Relaxed point defects in TeNbCsO6 (Imma)

Each is one defect in a periodic cell, named by the atoms that it adds and removes. Nearby atoms may have rearranged, and its site needn't be the most stable one. Unless it was free, the lattice is the bulk crystal's, which may come from another functional.

One O vacancy (Cs8Nb8O47Te8), relaxed in PBEsol:
71
Lattice="-7.3617 7.2531 0 -14.7234 0 0 -14.7234 14.5063 10.3511" pbc="T T T"
Te -7.41 3.628 0.023
Te -14.716 7.249 0.018
Te -22.068 7.32 0.075
O -14.669 5.426 0.758
O -7.446 5.383 0.785
O -9.083 7.733 1.101
O -13.346 3.103 1.203
O -8.853 3.119 1.214
Cs -18.322 5.325 1.231
Cs -11.049 5.448 1.236
O -6.073 3.199 1.329
O -16.067 3.256 1.308
O -16.119 7.599 1.288
O -13.386 7.654 1.328
O -18.55 8.858 1.881
O -11.118 9.163 1.957
Nb -9.232 9.005 2.502
Nb -16.573 9.019 2.58
Nb -12.89 9.085 2.613
Nb -20.189 9.22 2.71
O -22.048 8.732 2.899
O -14.818 9.063 3.247
O -17.186 10.453 3.821
O -9.691 7.649 3.873
O -19.863 7.7 3.943
O -17.106 7.658 3.899
O -12.427 7.668 3.928
O -24.394 10.445 3.888
Cs -14.805 5.57 3.962
O -12.456 10.451 3.969
O -19.882 10.553 3.97
Cs -14.737 12.652 4.013
O -25.785 12.694 4.408
O -18.411 12.695 4.439
Te -11.033 7.265 5.182
Te -25.74 10.88 5.178
Te -18.379 10.91 5.235
Te -25.817 14.495 5.185
O -18.46 9.081 5.909
O -10.987 9.065 5.94
O -24.325 11.33 6.402
O -16.95 11.272 6.412
O -24.396 14.131 6.424
O -16.987 14.079 6.409
Cs -22.045 9.052 6.457
O -19.756 11.3 6.482
O -12.339 11.284 6.485
O -27.155 14.096 6.456
O -19.748 14.119 6.467
Cs -21.985 16.365 6.507
O -14.663 12.646 7.104
O -22.034 12.732 7.13
Nb -23.829 12.731 7.702
Nb -16.422 12.729 7.742
Nb -20.137 12.726 7.837
Nb -27.508 12.692 7.877
O -25.707 12.707 8.418
O -18.345 12.714 8.399
O -15.969 14.082 9.05
Cs -25.699 16.342 9.049
O -23.46 18.518 9.046
O -28.009 14.12 9.052
O -23.422 14.139 9.067
O -20.663 14.122 9.127
Cs -18.314 16.304 9.096
O -20.702 18.539 9.141
O -30.853 18.635 9.107
O -28.051 18.585 9.102
O -29.561 16.406 9.496
O -22.076 16.319 9.635
Te -29.467 18.135 10.318
